Relaxed point defects in Mg2SnO4 (Imma)

Each is one defect in a periodic cell, named by the atoms that it adds and removes. Nearby atoms may have rearranged, and its site needn't be the most stable one. Unless it was free, the lattice is the bulk crystal's, which may come from another functional.

One Sn vacancy (Mg24O48Sn11, charge -4), loosely relaxed in r2SCAN:
83
Lattice="6.0463 0 8.5954 6.0463 0 -8.5954 3.0231 9.3248 4.2977" pbc="T T T"
Mg 7.54 4.651 -6.42
O 7.454 4.67 -4.354
Sn 6.042 2.948 -4.32
O 4.449 1.765 -4.202
O 7.63 1.755 -4.217
Mg 9.02 4.635 -3.122
O 9.069 9.149 -2.392
O 6.021 6.33 -2.269
Mg 4.614 1.434 -2.244
Mg 7.494 1.439 -2.243
O 6.044 3.04 -2.249
Mg 10.556 1.566 -2.147
O 9.073 6.283 -2.05
Mg 7.623 7.885 -2.058
Mg 10.504 7.89 -2.055
O 2.979 0.101 -2.024
O 9.115 0.096 -2.03
O 9.095 2.993 -2.03
O 6.049 0.174 -1.908
Mg 6.096 4.688 -1.176
O 1.611 1.577 -0.053
O 10.475 1.572 -0.059
O 7.488 7.568 -0.084
O 10.668 7.558 -0.096
Sn 3.023 0.005 -0.001
O 4.4 1.576 0.002
O 7.703 1.571 -0.005
Sn 3.026 3.112 -0.013
Sn 9.064 3.143 -0.015
O 4.443 4.683 0.04
Sn 9.074 6.374 0.022
O 7.661 4.654 0.055
O 10.47 4.651 0.061
Mg 6.062 1.517 1.1
Mg 12.077 1.533 1.17
Mg 6.088 7.763 1.169
Mg 12.056 7.762 1.173
O 3.035 3.249 2.015
O 9.054 3.224 2.031
O 3.032 6.128 2.045
Mg 4.536 4.662 2.148
Mg 7.577 4.673 2.121
Mg 10.581 4.662 2.148
O 9.067 6.095 2.073
O 12.096 3.229 2.223
O 6.039 3.196 2.251
O 6.036 6.076 2.28
O 12.109 6.099 2.266
Mg 2.984 1.561 3.125
Mg 9.106 1.562 3.125
Mg 9.084 7.791 3.128
Mg 3.012 7.807 3.197
O 10.695 4.674 4.235
O 4.648 1.549 4.321
O 7.444 1.55 4.329
Sn 6.048 3.107 4.286
O 4.625 4.64 4.256
O 7.469 4.64 4.253
Sn 6.045 6.205 4.308
Sn 12.099 6.184 4.311
O 4.676 7.748 4.293
O 7.454 7.748 4.35
O 13.463 7.752 4.301
Sn 12.094 9.322 4.298
O 10.686 7.752 4.355
Mg 9.124 4.623 5.438
O 6.047 0.126 6.333
O 6.045 3.013 6.323
O 6.083 6.309 6.311
O 6.093 9.223 6.32
O 12.049 9.228 6.328
Mg 7.572 1.567 6.446
Mg 7.546 7.757 6.447
Mg 10.608 7.758 6.444
O 9.034 3.016 6.579
O 9.072 6.312 6.569
O 9.071 9.198 6.559
Mg 5.995 4.701 7.453
O 7.651 4.683 8.639
Sn 9.069 6.222 8.605
O 7.671 7.775 8.563
O 10.47 7.776 8.57
Sn 9.07 9.324 8.595

One interstitial O atom (Mg24O49Sn12, charge -2), loosely relaxed in r2SCAN:
85
Lattice="6.0463 0 8.5954 6.0463 0 -8.5954 3.0231 9.3248 4.2977" pbc="T T T"
Sn 6.05 0.016 -4.302
O 4.612 1.56 -4.271
O 7.461 1.578 -4.285
Sn 6.027 3.102 -4.326
O 7.522 4.602 -4.33
Mg 9.114 4.706 -3.124
O 5.946 6.394 -2.388
O 6.045 0.172 -2.301
O 6.033 3.049 -2.301
Mg 4.558 1.549 -2.153
Mg 7.59 1.672 -2.185
Mg 7.497 7.828 -2.193
O 9.091 0.295 -2.084
Mg 10.581 1.633 -2.052
Mg 10.551 7.761 -2.131
O 3.026 0.107 -2.011
O 9.125 3.11 -2.032
O 9.027 6.359 -2.025
O 9.064 9.203 -2.028
Mg 6.061 4.727 -1.224
O 7.643 1.82 -0.124
O 7.62 7.804 -0.054
O 4.449 1.52 -0.039
O 1.636 1.558 -0.023
O 10.427 1.567 0.001
Sn 3.1 3.087 -0.008
Sn 9.098 3.168 0.01
O 4.472 4.676 0.025
O 7.639 4.733 0.032
O 10.489 4.714 0.038
Sn 9.04 6.256 0.023
O 10.472 7.779 -0.013
Mg 6.13 1.322 1.128
Mg 12.056 1.502 1.138
Mg 6.052 7.765 1.197
Mg 11.968 7.719 1.428
O 3.109 3.169 2.03
O 9.04 6.133 2.041
O 9.094 3.267 2.058
Mg 1.601 4.513 2.141
Mg 4.604 4.625 2.142
Mg 10.621 4.683 2.128
O 12.297 5.83 2.111
O 3.098 6.051 2.082
Mg 7.581 4.664 2.16
O 12.113 3.13 2.252
O 6.093 3.158 2.282
O 6.063 6.088 2.281
Mg 9.048 1.574 3.118
Mg 3.076 1.526 3.17
Mg 3.018 7.741 3.171
Mg 9.149 7.891 3.242
O 11.088 7.548 3.29
O 10.705 4.668 4.23
Sn 12.216 6.184 4.165
Sn 11.811 9.311 4.231
Sn 6.074 3.084 4.315
O 4.668 4.658 4.265
O 7.483 4.659 4.292
Sn 6.061 6.204 4.319
O 13.522 7.801 4.338
Sn 6.044 9.308 4.32
O 7.465 1.531 4.401
O 4.625 7.75 4.355
O 7.411 7.745 4.367
O 4.607 1.622 4.468
O 9.879 8.872 4.803
Mg 9.115 4.698 5.482
O 12.07 9.254 6.315
O 6.098 3.026 6.368
O 6.018 6.321 6.363
O 5.992 9.203 6.352
O 6.067 0.145 6.485
Mg 7.59 1.581 6.476
Mg 7.496 7.783 6.547
Mg 10.448 7.93 6.482
O 9.118 3.001 6.554
O 9.026 6.363 6.612
O 8.818 9.276 6.875
Mg 6.075 4.678 7.475
O 7.727 4.597 8.617
O 10.452 7.78 8.634
Sn 9.054 6.216 8.653
O 7.596 7.711 8.749
Sn 8.978 9.313 8.805

One interstitial O atom (Mg24O49Sn12, charge -1, atomic moments summing to 0.9 μB), loosely relaxed in r2SCAN:
85
Lattice="6.0463 0 8.5954 6.0463 0 -8.5954 3.0231 9.3248 4.2977" pbc="T T T"
Sn 6.048 0.016 -4.295
O 4.618 1.563 -4.264
O 7.463 1.573 -4.271
Sn 6.034 3.101 -4.309
O 7.512 4.619 -4.324
Mg 9.109 4.694 -3.116
O 6.041 0.162 -2.285
O 6.042 3.036 -2.282
O 5.973 6.388 -2.349
Mg 7.587 1.639 -2.17
Mg 7.531 7.822 -2.172
O 9.108 0.264 -2.062
Mg 4.548 1.554 -2.148
Mg 10.593 1.623 -2.081
Mg 10.567 7.771 -2.125
O 3.024 0.113 -2.012
O 9.112 3.081 -2.023
O 9.038 6.358 -2.026
O 9.07 9.215 -2.022
Mg 6.05 4.708 -1.201
O 7.665 1.727 -0.083
Sn 8.925 0.013 -0.035
O 4.45 1.526 -0.035
O 1.627 1.566 -0.023
O 10.455 1.57 -0.001
Sn 3.078 3.098 -0.002
Sn 9.094 3.155 0.011
O 4.456 4.68 0.033
O 7.644 4.708 0.029
O 10.487 4.705 0.041
Sn 9.047 6.248 0.014
O 7.628 7.799 -0.045
O 10.473 7.782 -0.004
Mg 6.106 1.41 1.133
Mg 12.076 1.531 1.161
Mg 6.047 7.771 1.198
Mg 11.988 7.76 1.379
O 3.081 3.188 2.031
O 9.035 6.12 2.032
O 9.087 3.259 2.052
Mg 1.575 4.561 2.144
Mg 4.579 4.639 2.145
Mg 10.604 4.684 2.142
O 3.065 6.073 2.075
Mg 7.566 4.665 2.154
O 12.247 5.922 2.164
O 6.08 3.178 2.272
O 12.106 3.174 2.266
O 6.051 6.095 2.279
Mg 9.057 1.577 3.124
Mg 3.059 1.539 3.156
Mg 3.017 7.761 3.157
Mg 9.054 7.837 3.171
O 11.008 7.576 3.393
Sn 12.202 6.18 4.217
Sn 6.07 3.097 4.305
O 4.653 4.656 4.263
O 7.475 4.667 4.281
O 10.705 4.677 4.253
Sn 6.042 6.207 4.315
O 13.508 7.806 4.341
Sn 6.03 9.317 4.318
O 7.464 1.538 4.377
O 4.622 1.6 4.42
O 4.615 7.759 4.356
O 7.403 7.753 4.354
O 9.948 8.671 4.807
Mg 9.094 4.691 5.485
O 6.013 9.209 6.349
O 12.088 9.246 6.325
O 6.062 0.142 6.433
O 6.085 3.022 6.351
O 6.025 6.326 6.354
Mg 7.581 1.577 6.467
Mg 7.52 7.78 6.512
Mg 10.53 7.845 6.536
O 9.105 3.002 6.562
O 9.041 6.351 6.612
O 8.909 9.271 6.765
Mg 6.065 4.676 7.457
O 7.697 4.618 8.629
Sn 9.042 6.219 8.648
O 10.456 7.78 8.622
O 7.608 7.748 8.689
Sn 9.005 9.324 8.735

One interstitial Sn atom (Mg24O48Sn13, charge +4), loosely relaxed in r2SCAN:
85
Lattice="6.0463 0 8.5954 6.0463 0 -8.5954 3.0231 9.3248 4.2977" pbc="T T T"
Mg 8.94 2.724 -4.435
Sn 6.049 0.007 -4.294
O 4.591 1.559 -4.257
O 7.554 4.534 -4.306
O 7.384 1.616 -4.161
Sn 5.957 3.104 -4.231
Mg 9.104 4.85 -2.997
O 6.007 0.111 -2.261
O 6.067 6.418 -2.33
Mg 4.487 1.488 -2.214
O 9.124 2.993 -2.223
O 3.007 0.068 -2.074
Mg 7.557 1.462 -2.149
Mg 10.628 1.488 -2.08
O 5.988 2.995 -2.073
Mg 7.557 7.84 -2.15
Mg 10.577 7.779 -2.104
O 9.107 0.112 -2.039
O 9.045 6.416 -1.969
O 9.1 9.224 -2.013
Mg 6.006 4.854 -1.301
O 7.73 1.616 -0.138
Sn 9.157 3.105 -0.064
Sn 9.062 0.006 -0.005
O 1.63 1.482 -0.031
O 10.522 1.558 -0.039
Sn 2.926 3.068 -0.048
O 7.554 4.527 0.005
O 10.46 4.68 -0.009
Sn 9.062 6.248 0.031
O 7.651 7.768 -0.026
O 10.49 7.784 -0.019
O 4.46 1.556 0.064
Mg 6.176 2.725 0.136
O 4.477 4.501 0.054
Mg 12.116 1.557 1.231
Mg 6.084 7.697 1.163
Mg 12.087 7.776 1.175
O 9.062 3.229 1.988
O 3.023 5.999 2.035
O 9.064 6.087 2.033
Sn 4.538 1.354 2.147
O 3.168 2.991 2.104
Mg 4.533 4.664 2.149
Mg 7.631 4.669 2.142
O 5.909 2.998 2.196
Mg 10.576 4.643 2.15
Mg 13.518 4.681 2.151
O 12.098 3.233 2.312
O 6.04 6 2.262
O 12.089 6.091 2.263
Mg 9.042 1.555 3.068
Mg 2.986 7.697 3.135
Mg 9.068 7.773 3.121
O 4.61 1.555 4.233
O 4.587 4.501 4.242
O 7.466 4.599 4.218
Sn 5.969 9.186 4.194
O 7.436 1.482 4.332
Sn 6.141 3.07 4.35
O 10.701 4.681 4.306
Sn 6.027 6.142 4.286
Sn 12.094 6.256 4.265
O 4.596 7.672 4.347
O 7.426 7.694 4.305
O 10.665 7.787 4.316
O 13.51 7.77 4.322
Mg 9.076 4.618 5.46
O 6.184 9.185 6.236
O 6.062 2.935 6.349
O 6.013 6.255 6.307
O 12.061 9.224 6.31
O 6.06 0.068 6.371
Mg 7.557 1.507 6.448
Mg 7.557 7.578 6.447
Mg 10.583 7.781 6.4
O 9.051 2.936 6.546
O 9.102 6.255 6.584
O 8.934 9.185 6.656
Mg 6.038 4.619 7.432
O 10.522 7.673 8.546
Sn 9.089 6.148 8.606
O 7.684 7.695 8.588
O 7.651 4.601 8.675
Sn 9.146 9.183 8.699

One interstitial Sn atom (Mg24O48Sn13, charge +2), loosely relaxed in r2SCAN:
85
Lattice="6.0463 0 8.5954 6.0463 0 -8.5954 3.0231 9.3248 4.2977" pbc="T T T"
Sn 6.111 0.02 -4.337
O 4.646 1.518 -4.28
Sn 6.036 3.075 -4.324
O 7.475 4.609 -4.329
O 7.481 1.533 -4.244
Mg 9.077 4.632 -3.122
O 6.045 2.846 -2.306
Mg 4.481 1.58 -2.175
Mg 10.556 1.565 -2.164
O 6.094 6.257 -2.237
Mg 7.64 7.785 -2.217
Mg 7.566 1.513 -2.13
O 9.101 9.209 -2.06
O 9.023 0.087 -2.009
O 3.009 0.156 -2.009
O 9.044 2.987 -2.009
O 9.094 6.317 -2.037
Mg 6.097 4.428 -1.282
O 1.558 1.574 -0.065
O 4.405 1.585 -0.052
Sn 2.958 0.053 0.014
O 7.661 1.513 -0.02
O 10.497 1.548 -0.043
Sn 2.97 3.106 -0.039
Sn 9.077 3.069 0.023
O 7.683 4.625 0.029
O 4.376 4.673 -0.039
Sn 9.163 6.178 -0.025
O 7.739 7.797 -0.004
O 10.507 7.762 -0.046
O 10.503 4.634 0.067
Sn 5.845 6.618 0.154
Mg 6.015 1.593 1.144
Mg 12.084 1.558 1.16
Mg 12.084 7.768 1.186
O 2.997 6.099 1.945
O 2.976 3.221 1.996
O 8.997 6.168 2.023
Mg 7.222 7.983 2.034
O 8.927 9.258 2.034
O 9.078 3.207 2.057
Mg 13.573 4.64 2.133
O 6.011 3.269 2.236
Mg 4.446 4.621 2.164
Mg 7.584 4.608 2.179
Mg 10.586 4.635 2.171
O 12.086 3.205 2.26
O 12.065 6.097 2.277
O 6.112 6.179 2.302
Mg 9.056 1.511 3.142
Mg 3 1.57 3.094
Mg 3.07 7.773 3.053
Mg 9.334 7.703 3.243
O 4.609 4.679 4.239
O 7.461 7.794 4.155
Sn 5.931 0.056 4.253
O 4.569 1.605 4.311
O 7.407 1.553 4.288
Sn 6.028 3.117 4.272
O 7.442 4.667 4.25
O 10.701 4.657 4.284
Sn 6.02 6.203 4.341
Sn 12.166 6.179 4.306
O 13.561 7.748 4.315
O 4.637 7.771 4.329
Sn 12.158 9.316 4.315
O 10.792 7.739 4.404
Mg 9.053 4.655 5.445
O 5.987 0.12 6.283
O 6.011 2.996 6.294
O 6.051 6.345 6.34
O 6.031 9.221 6.311
O 12.118 9.162 6.346
Mg 7.52 1.535 6.4
Mg 4.547 7.774 6.433
Mg 7.524 7.819 6.39
Mg 10.474 7.851 6.364
O 9.036 3.002 6.528
O 8.996 6.351 6.487
O 8.992 9.254 6.503
Mg 6.003 4.634 7.384
O 10.254 7.809 8.424
Sn 8.842 6.216 8.513
O 7.542 7.808 8.501
O 7.564 4.632 8.611

O in place of one Mg atom (Mg23O49Sn12, charge +2), loosely relaxed in r2SCAN:
84
Lattice="6.0463 0 8.5954 6.0463 0 -8.5954 3.0231 9.3248 4.2977" pbc="T T T"
O 6.053 1.526 -7.113
O 6.051 0.369 -6.392
O 7.416 4.584 -4.407
O 4.644 1.556 -4.217
O 7.436 1.555 -4.208
Sn 6.04 0.024 -4.119
Sn 6.042 3.081 -4.114
Mg 9.086 4.679 -3.156
O 6.021 6.25 -2.305
Mg 7.439 7.664 -2.178
O 6.036 0.132 -2.146
O 9.038 0.083 -2.056
Mg 4.511 1.555 -2.055
Mg 7.571 1.555 -2.068
O 6.037 2.98 -2.143
O 9.039 3.027 -2.053
O 9.06 6.419 -2.072
O 3.044 0.104 -2.028
Mg 6.019 4.658 -1.106
O 10.392 1.553 -0.15
O 1.685 1.554 -0.121
O 10.443 7.846 -0.104
O 7.679 7.857 -0.124
O 4.433 1.555 0.012
O 7.655 1.554 -0.006
Sn 3.02 3.113 0.018
Sn 9.071 3.116 -0.015
O 7.663 4.694 0.028
O 10.477 4.705 0.029
Sn 9.052 6.232 -0.041
O 4.425 4.663 0.068
Mg 12.11 7.754 1.142
Mg 6.046 1.555 1.186
Mg 6.026 7.785 1.165
O 9.125 3.249 2.021
O 3.062 6.158 2.029
O 9.039 6.187 1.993
O 2.963 3.238 2.058
Mg 4.557 4.689 2.148
Mg 7.533 4.681 2.13
Mg 1.64 4.785 2.144
Mg 10.454 4.782 2.123
O 12.098 2.664 2.181
O 6.049 3.238 2.244
O 12.083 6.012 2.227
O 6.061 6.124 2.246
Mg 3.017 1.554 3.129
Mg 9.074 1.553 3.103
Mg 3.052 7.823 3.132
Mg 9.04 7.78 3.189
O 10.707 4.574 4.17
O 4.632 4.675 4.242
O 7.481 4.668 4.224
Sn 6.053 0.001 4.274
O 4.635 1.555 4.307
O 7.47 1.557 4.302
Sn 6.052 3.111 4.271
Sn 6.061 6.204 4.28
Sn 12.078 6.208 4.258
O 10.684 7.74 4.323
O 13.503 7.731 4.323
Sn 6.043 9.322 4.313
Sn 12.094 9.315 4.279
O 4.639 7.76 4.367
O 7.447 7.771 4.365
Mg 9.05 4.647 5.461
O 6.053 0.116 6.293
O 6.052 2.996 6.292
O 6.081 6.28 6.328
O 12.144 9.185 6.316
Mg 4.549 1.555 6.41
Mg 7.549 1.556 6.42
Mg 4.656 7.661 6.441
Mg 7.577 7.752 6.445
Mg 10.561 7.758 6.427
O 5.992 9.197 6.354
O 9.084 6.309 6.544
O 9.074 9.197 6.545
O 9.09 3.005 6.569
Mg 6.072 4.613 7.431
O 7.658 7.759 8.539
O 10.502 7.767 8.522
Sn 9.085 6.228 8.577
O 7.66 4.674 8.666

O in place of one Mg atom (Mg23O49Sn12, charge -2), loosely relaxed in r2SCAN:
84
Lattice="6.0463 0 8.5954 6.0463 0 -8.5954 3.0231 9.3248 4.2977" pbc="T T T"
Mg 7.539 4.669 -6.405
O 7.448 1.143 -4.903
O 4.685 1.571 -4.255
O 7.451 4.794 -4.315
Sn 6.081 3.176 -4.174
O 7.887 2.182 -3.889
Mg 9.06 4.664 -3.14
O 6.002 6.354 -2.256
Mg 10.501 1.562 -2.164
O 5.776 3.191 -2.219
Mg 7.524 7.741 -2.155
Mg 4.614 1.565 -2.101
Mg 10.557 7.77 -2.125
O 3.001 0.115 -2.016
O 9.32 3.179 -1.96
O 9.06 6.308 -2.023
O 8.996 9.115 -2.028
Mg 6.025 4.734 -1.124
Sn 9.038 0.036 -0.03
O 1.603 1.541 0.024
O 4.428 1.553 0.006
O 10.509 1.553 0.022
Sn 3.01 3.107 0.005
Sn 9.044 3.077 -0.008
Sn 9.068 6.164 0.006
O 7.593 7.684 -0.05
O 10.454 7.707 -0.022
Sn 8.986 9.237 0.047
O 7.689 1.559 0.131
O 4.409 4.686 0.071
O 7.629 4.655 0.067
O 10.498 4.663 0.118
Mg 6.067 1.55 1.184
Mg 6.043 7.765 1.203
Mg 12.07 7.762 1.165
Mg 12.1 1.533 1.301
O 3.041 3.251 2.026
O 9.044 6.085 2.046
O 8.893 9.311 2.019
O 9.074 3.233 2.052
O 3.009 6.122 2.051
Mg 7.569 4.649 2.163
Mg 10.578 4.645 2.18
Mg 4.532 4.674 2.164
O 6.036 3.22 2.287
O 6.04 6.097 2.284
O 12.075 6.109 2.26
O 12.288 9.305 2.293
O 12.108 3.236 2.365
Mg 3.164 1.57 3.062
Mg 9.107 1.553 3.102
Mg 9.06 7.739 3.129
Mg 2.966 7.796 3.15
O 10.654 4.714 4.249
O 4.69 1.544 4.322
O 7.496 1.544 4.325
Sn 6.08 3.101 4.318
O 4.644 4.653 4.26
O 7.473 4.663 4.281
Sn 6.038 6.202 4.317
Sn 12.059 6.263 4.293
O 7.452 7.739 4.339
O 4.622 7.756 4.337
O 10.64 7.788 4.346
Sn 6.045 9.314 4.297
O 13.488 7.769 4.373
Mg 9.105 4.64 5.499
O 6.092 0.112 6.333
O 6.093 2.977 6.33
O 6.033 6.306 6.347
O 6.096 9.17 6.303
O 12.083 9.199 6.338
Mg 7.561 7.75 6.45
Mg 7.553 1.545 6.473
Mg 10.581 7.787 6.453
O 9.018 2.978 6.591
O 9.06 6.319 6.582
O 9.059 9.203 6.584
Mg 5.985 4.621 7.44
O 7.631 4.66 8.65
Sn 9.041 6.218 8.615
O 7.653 7.77 8.556
O 10.482 7.753 8.576
Sn 9.093 9.318 8.616

O in place of one Mg atom (Mg23O49Sn12, charge -4), loosely relaxed in r2SCAN:
84
Lattice="6.0463 0 8.5954 6.0463 0 -8.5954 3.0231 9.3248 4.2977" pbc="T T T"
Mg 6.155 1.495 -7.091
O 7.124 1.268 -5.162
O 7.449 4.955 -4.388
O 4.609 1.531 -4.26
Sn 6.512 3.024 -4.211
O 8.455 2.754 -3.768
Mg 9.048 4.483 -3.161
O 5.901 3.131 -2.307
Mg 4.64 1.577 -2.179
Mg 10.552 1.588 -2.155
O 5.938 6.333 -2.24
Mg 7.469 7.635 -2.168
Mg 10.498 7.718 -2.152
O 8.888 8.943 -2.14
O 9.274 0.049 -1.997
O 3.003 0.075 -1.994
O 9.032 6.202 -2.009
O 9.836 3.397 -1.711
Mg 6.038 4.672 -1.174
O 7.558 7.643 -0.059
O 10.432 7.739 -0.052
Sn 8.928 9.251 -0.061
Sn 9.063 0.041 -0.005
O 1.595 1.523 0.024
O 4.442 1.537 -0.024
Sn 2.985 3.09 0
O 4.41 4.668 0.033
Sn 9.06 6.169 0.027
O 10.55 1.523 0.145
O 7.728 1.597 0.13
Sn 9.136 3.089 0.099
O 7.64 4.614 0.062
O 10.519 4.76 0.302
Mg 6.064 1.536 1.173
Mg 6.026 7.749 1.195
Mg 12.029 7.82 1.165
O 8.904 9.298 1.943
O 3.019 3.258 1.997
O 3.001 6.129 2.01
O 9.044 3.241 2.125
Mg 13.528 4.753 2.146
O 8.969 6.114 2.072
Mg 4.502 4.655 2.157
Mg 7.542 4.656 2.15
O 6.037 3.211 2.257
Mg 10.554 4.658 2.293
O 6.012 6.085 2.273
O 12.012 6.2 2.252
O 12.1 3.348 2.356
Mg 9.116 1.529 3.115
Mg 9.033 7.774 3.114
Mg 2.934 7.771 3.172
Mg 2.978 1.676 3.304
O 4.677 4.633 4.241
O 4.732 1.508 4.316
O 7.503 1.498 4.299
Sn 6.096 3.075 4.282
O 7.473 4.657 4.256
O 10.62 4.747 4.285
Sn 6.03 6.185 4.313
Sn 11.976 6.247 4.293
O 4.616 7.735 4.326
O 10.603 7.838 4.341
Sn 6.038 9.317 4.332
O 7.435 7.735 4.356
O 13.429 7.761 4.359
Mg 9.097 4.614 5.483
O 6.102 0.081 6.335
O 6.228 2.931 6.274
O 5.991 6.269 6.345
O 6.047 9.169 6.341
Mg 7.6 1.5 6.448
Mg 10.543 7.78 6.435
O 12.033 9.174 6.354
Mg 7.505 7.745 6.47
O 9.068 2.952 6.587
O 9.02 6.319 6.557
O 9.035 9.181 6.568
Mg 5.755 4.507 7.393
O 7.601 4.649 8.598
Sn 9.016 6.189 8.577
O 10.461 7.73 8.56
O 7.632 7.762 8.559
Sn 9.087 9.291 8.608

O in place of one Mg atom (Mg23O49Sn12, charge +1, atomic moments summing to 0.9 μB), loosely relaxed in r2SCAN:
84
Lattice="6.0463 0 8.5954 6.0463 0 -8.5954 3.0231 9.3248 4.2977" pbc="T T T"
O 6.046 1.528 -7.026
O 6.038 0.273 -6.303
O 7.425 4.596 -4.397
O 4.639 1.553 -4.201
O 7.446 1.553 -4.199
Sn 6.043 0.021 -4.136
Sn 6.044 3.081 -4.138
Mg 9.079 4.69 -3.152
O 6.03 6.266 -2.301
O 6.041 0.127 -2.156
O 6.042 2.983 -2.158
Mg 7.458 7.709 -2.173
O 9.035 0.071 -2.064
Mg 4.508 1.555 -2.069
Mg 7.578 1.555 -2.082
O 9.036 3.038 -2.062
O 9.061 6.429 -2.07
O 3.052 0.093 -2.043
Mg 6.023 4.661 -1.118
O 10.387 1.554 -0.158
O 1.696 1.556 -0.136
O 7.679 7.839 -0.107
O 10.449 7.83 -0.092
Sn 3.014 0.012 0.005
Sn 9.076 0.005 -0.022
O 4.447 1.557 -0.001
O 7.644 1.555 -0.016
Sn 3.013 3.101 0.004
Sn 9.078 3.104 -0.02
O 7.666 4.691 0.022
O 10.479 4.695 0.026
Sn 9.059 6.227 -0.037
O 4.423 4.665 0.055
Mg 12.103 7.743 1.145
Mg 6.045 1.555 1.182
Mg 6.034 7.783 1.158
O 2.994 3.241 2.048
O 9.097 3.248 2.019
O 3.051 6.152 2.028
O 9.049 6.17 1.998
Mg 1.627 4.744 2.142
Mg 4.547 4.674 2.141
Mg 7.541 4.671 2.128
Mg 10.472 4.739 2.125
O 6.049 3.237 2.247
O 12.086 6.002 2.227
O 6.056 6.12 2.247
O 12.085 2.763 2.275
Mg 3.005 1.556 3.118
Mg 9.09 1.554 3.1
Mg 3.046 7.821 3.128
Mg 9.044 7.774 3.181
O 10.705 4.588 4.184
O 4.632 4.675 4.243
O 7.474 4.671 4.228
Sn 6.052 0.003 4.273
O 4.633 1.556 4.302
O 7.471 1.556 4.296
Sn 6.052 3.109 4.274
Sn 6.053 6.212 4.283
Sn 12.085 6.204 4.262
O 10.69 7.739 4.317
O 13.502 7.738 4.32
O 4.633 7.768 4.358
O 7.444 7.77 4.353
Mg 9.057 4.651 5.455
O 6.052 0.115 6.29
O 6.052 2.997 6.291
O 6.069 6.289 6.327
O 6.02 9.197 6.345
O 12.117 9.188 6.315
Mg 4.537 1.555 6.415
Mg 7.563 1.555 6.426
Mg 4.64 7.705 6.44
Mg 7.568 7.762 6.439
Mg 10.566 7.765 6.424
O 9.08 6.315 6.542
O 9.072 9.198 6.544
O 9.098 3.018 6.552
Mg 6.068 4.618 7.425
O 7.658 7.759 8.541
O 10.497 7.765 8.525
Sn 9.08 6.223 8.577
O 7.656 4.67 8.657

O in place of one Mg atom (Mg23O49Sn12, charge -1, atomic moments summing to 0.9 μB), loosely relaxed in r2SCAN:
84
Lattice="6.0463 0 8.5954 6.0463 0 -8.5954 3.0231 9.3248 4.2977" pbc="T T T"
Mg 7.543 4.657 -6.415
O 7.427 4.748 -4.319
O 7.903 0.848 -4.164
O 4.71 1.557 -4.249
Sn 5.979 3.212 -4.189
O 7.915 2.265 -4.106
Mg 9.052 4.685 -3.154
O 6.015 6.356 -2.272
Mg 10.547 1.55 -2.156
O 5.828 3.151 -2.231
Mg 7.538 7.78 -2.152
Mg 4.612 1.554 -2.075
Mg 10.566 7.776 -2.119
O 2.992 0.122 -2.023
O 9.263 3.125 -2.014
O 9.05 6.336 -2.041
O 9.077 9.229 -1.941
Mg 6.01 4.728 -1.143
O 7.598 7.696 -0.059
Sn 9.015 0.037 -0.027
O 1.59 1.554 -0.001
O 4.411 1.556 0.01
O 10.484 1.557 -0.015
Sn 3.003 3.116 -0.006
Sn 9.013 3.071 -0.022
O 7.62 4.646 0.041
Sn 9.048 6.158 -0.012
O 10.448 7.686 -0.024
O 7.669 1.555 0.107
O 10.47 4.638 0.064
O 4.406 4.686 0.059
Sn 8.997 9.225 0.104
Mg 12.072 7.757 1.144
Mg 6.053 1.555 1.18
Mg 12.066 1.553 1.223
Mg 6.04 7.77 1.199
O 3.031 3.239 2.015
O 9.074 3.226 2.037
O 3.002 6.116 2.05
O 9.041 6.077 2.026
Mg 10.564 4.653 2.148
O 8.862 9.288 2.064
Mg 4.528 4.674 2.154
Mg 7.557 4.652 2.157
O 6.033 3.226 2.28
O 6.034 6.104 2.282
O 12.074 6.097 2.255
O 12.291 9.306 2.288
O 12.107 3.197 2.363
Mg 3.2 1.556 3.033
Mg 9.1 1.554 3.104
Mg 2.975 7.796 3.133
Mg 9.036 7.709 3.152
O 10.621 4.735 4.238
O 4.698 1.554 4.323
O 7.497 1.556 4.323
Sn 6.073 3.112 4.311
O 4.63 4.658 4.257
O 7.46 4.674 4.274
Sn 6.019 6.211 4.314
Sn 12.07 6.271 4.285
O 4.603 7.77 4.346
O 10.644 7.785 4.339
Sn 6.028 9.318 4.289
O 7.431 7.747 4.353
O 13.494 7.79 4.365
Mg 9.066 4.663 5.498
O 6.084 0.12 6.328
O 6.078 2.988 6.329
O 6.025 6.319 6.346
O 6.057 9.194 6.308
O 12.096 9.208 6.331
Mg 7.56 1.555 6.454
Mg 7.553 7.761 6.451
Mg 10.579 7.783 6.453
O 9.033 2.988 6.575
O 9.057 6.329 6.581
O 9.057 9.209 6.577
Mg 6.002 4.639 7.43
O 7.624 4.663 8.647
Sn 9.04 6.22 8.613
O 7.654 7.776 8.554
O 10.481 7.757 8.572
Sn 9.097 9.324 8.607
